Relaxed structures: I41md NbAs(001) on Pnma NdBO3(101)

4 cells of NbAs(001) on 1 of NdBO3(101), with [1-10] along [010]; the film is strained by +3.2% and +1.2% in the plane and −1.8% along its normal. The learned potential PET-MAD placed the film on the substrate, for up to three pairs of terminations. DFT then relaxed up to 6 Å on each side of the interface, with the rest of the substrate held and the rest of the film rigid, and the same atoms of each slab alone.

The interface (16 As, 16 B, 16 Nb, 16 Nd and 48 O atoms), relaxed in r2SCAN+rVV10:
112
Lattice="5.0397 0 0 0 9.882 0 0 0 43.2" pbc="T T F"
O 2.561 9.73 6.814
O 4.987 9.722 6.809
B 3.777 0.336 7.183
Nd 1.255 1.925 7.328
O 2.432 4.036 7.698
O 0.081 4.059 7.666
O 3.784 1.481 7.984
B 1.257 4.675 7.964
Nd 1.258 8.095 7.959
O 3.779 7.421 8.489
O 1.262 5.838 8.717
Nd 3.778 5.14 9.411
B 3.779 8.417 9.424
O 1.262 1.739 9.639
O 4.958 8.975 9.849
O 2.603 8.977 9.85
B 1.262 2.937 10.329
Nd 3.782 1.344 10.418
O 0.081 3.482 10.733
O 2.442 3.475 10.747
O 2.6 6.395 11.545
O 4.957 6.393 11.543
Nd 1.26 8.481 11.905
B 3.779 6.934 11.982
O 0.076 0.837 12.444
O 2.443 0.837 12.444
Nd 1.26 4.672 12.734
O 3.78 8.085 12.748
B 1.26 1.421 12.826
O 3.78 4.05 13.387
O 1.26 2.479 13.691
Nd 3.78 1.858 14.343
B 3.78 5.109 14.252
O 1.26 8.326 14.329
O 2.596 5.692 14.633
O 4.963 5.692 14.633
B 1.26 9.496 15.036
Nd 3.78 7.92 15.134
O 0.076 0.17 15.458
O 2.443 0.17 15.458
O 2.596 3.077 16.274
O 4.963 3.077 16.274
Nd 1.26 5.209 16.597
B 3.78 3.633 16.695
O 0.076 7.437 17.098
O 2.443 7.437 17.098
Nd 1.26 1.39 17.388
O 3.78 4.803 17.402
B 1.26 8.02 17.48
O 3.78 0.768 18.041
O 1.26 9.079 18.345
B 3.78 1.827 18.906
O 1.26 5.044 18.984
Nd 3.78 8.457 18.997
O 2.596 2.41 19.288
O 4.963 2.41 19.288
B 1.261 6.193 19.711
Nd 3.795 4.606 19.824
O 2.438 6.758 20.144
O 0.085 6.75 20.162
O 2.59 9.627 20.92
O 4.968 9.612 20.975
Nd 1.254 1.914 21.231
B 3.773 0.291 21.355
O 0.117 4.118 21.787
O 2.484 4.156 21.762
O 3.769 1.488 21.996
Nd 1.287 7.918 22.023
B 1.301 4.703 22.162
O 3.607 7.588 22.767
O 1.272 5.782 23.008
O 1.272 1.814 23.531
Nd 3.862 5.227 23.739
B 3.726 8.043 24.075
Nd 3.48 1.487 24.379
B 1.162 2.891 24.407
O 2.92 9.027 24.57
O 2.314 3.622 24.697
O 4.961 3.27 24.806
O 4.67 7.352 24.794
Nb 0.158 6.879 26.739
Nb 2.462 4.482 26.814
Nb 2.467 9.504 26.768
Nb 0.273 2.004 26.927
As 2.636 6.972 27.524
As 5.034 9.365 27.533
As 2.755 2.03 27.558
As 5.018 4.484 27.604
Nb 3.887 0.776 29.542
Nb 1.368 3.251 29.538
Nb 3.842 5.742 29.544
Nb 1.339 8.192 29.518
As 1.364 0.778 30.459
As 3.879 3.254 30.481
As 1.332 5.73 30.465
As 3.863 8.197 30.471
Nb 2.609 2.02 32.415
Nb 0.089 4.49 32.415
Nb 2.609 6.961 32.415
Nb 0.089 9.431 32.415
As 0.09 2.018 33.359
As 2.61 4.489 33.359
As 0.09 6.959 33.359
As 2.61 9.43 33.359
Nb 1.351 0.783 35.343
Nb 3.871 3.254 35.343
Nb 1.351 5.724 35.343
Nb 3.871 8.195 35.343
As 3.869 0.782 36.246
As 1.349 3.253 36.246
As 3.869 5.723 36.246
As 1.349 8.194 36.246

The slab of Pnma NdBO3(101) alone (16 B, 16 Nd and 48 O atoms), relaxed in r2SCAN+rVV10:
80
Lattice="5.0397 0 0 0 9.882 0 0 0 32" pbc="T T F"
O 2.561 9.73 6.948
O 4.987 9.722 6.943
B 3.777 0.336 7.316
Nd 1.255 1.925 7.462
O 2.432 4.036 7.832
O 0.081 4.059 7.8
O 3.784 1.481 8.118
B 1.257 4.675 8.098
Nd 1.258 8.095 8.093
O 3.779 7.421 8.622
O 1.262 5.838 8.851
Nd 3.778 5.14 9.545
B 3.779 8.417 9.558
O 1.262 1.739 9.773
O 2.603 8.977 9.984
O 4.958 8.975 9.983
B 1.262 2.937 10.463
Nd 3.782 1.344 10.552
O 0.081 3.482 10.867
O 2.442 3.475 10.881
O 2.6 6.395 11.679
O 4.957 6.393 11.677
Nd 1.26 8.481 12.039
B 3.779 6.934 12.116
O 0.076 0.837 12.578
O 2.443 0.837 12.578
Nd 1.26 4.672 12.868
O 3.78 8.085 12.882
B 1.26 1.421 12.96
O 3.78 4.05 13.521
O 1.26 2.479 13.824
B 3.78 5.109 14.385
Nd 3.78 1.858 14.477
O 1.26 8.326 14.463
O 2.596 5.692 14.767
O 4.963 5.692 14.767
B 1.26 9.496 15.17
Nd 3.78 7.92 15.268
O 0.076 0.17 15.592
O 2.443 0.17 15.592
O 2.596 3.077 16.408
O 4.963 3.077 16.408
Nd 1.26 5.209 16.731
B 3.78 3.633 16.829
O 0.076 7.437 17.232
O 2.443 7.437 17.232
Nd 1.26 1.39 17.522
O 3.78 4.803 17.536
B 1.26 8.02 17.614
O 3.78 0.768 18.175
O 1.26 9.079 18.479
B 3.78 1.827 19.04
O 1.26 5.044 19.117
Nd 3.78 8.457 19.131
O 2.596 2.41 19.421
O 4.963 2.41 19.421
Nd 3.78 4.666 19.898
B 1.26 6.211 19.857
O 0.071 6.75 20.274
O 2.448 6.75 20.275
O 2.594 9.647 21.084
O 4.966 9.646 21.083
Nd 1.26 1.899 21.361
B 3.78 0.317 21.465
O 0.081 4.148 21.887
O 2.44 4.146 21.887
O 3.781 1.544 22.105
B 1.261 4.72 22.301
Nd 1.26 8.021 22.412
O 3.783 7.274 23.123
O 1.262 5.731 23.217
O 1.262 1.743 23.749
Nd 3.78 5.003 23.703
B 3.781 8.47 23.818
O 2.608 9.113 24.076
O 4.952 9.116 24.077
Nd 3.78 1.351 24.357
B 1.26 2.915 24.515
O 0.04 3.41 24.858
O 2.48 3.411 24.859

The strained slab of I41md NbAs(001) alone (16 As and 16 Nb atoms), relaxed in r2SCAN+rVV10:
32
Lattice="5.0397 0 0 0 9.882 0 0 0 23.04" pbc="T T F"
As 0.351 0.189 6.448
As 0.351 5.13 6.447
Nb 2.883 4.915 7.191
Nb 2.883 9.856 7.191
Nb 0.336 2.709 7.388
Nb 0.336 7.649 7.388
As 2.869 2.429 7.904
As 2.869 7.37 7.904
Nb 3.863 0.794 9.768
Nb 3.863 5.735 9.768
Nb 1.39 3.226 9.888
Nb 1.39 8.167 9.888
As 1.355 0.748 10.72
As 1.355 5.688 10.72
As 3.942 3.279 10.755
As 3.942 8.22 10.755
Nb 2.617 2.017 12.691
Nb 0.097 4.488 12.691
Nb 2.617 6.958 12.691
Nb 0.097 9.429 12.691
As 0.098 2.016 13.635
As 2.617 4.487 13.635
As 0.098 6.957 13.635
As 2.617 9.428 13.635
Nb 1.358 0.781 15.619
Nb 3.878 3.252 15.619
Nb 1.358 5.722 15.619
Nb 3.878 8.193 15.619
As 3.876 0.78 16.522
As 1.356 3.25 16.522
As 3.876 5.721 16.522
As 1.356 8.191 16.522
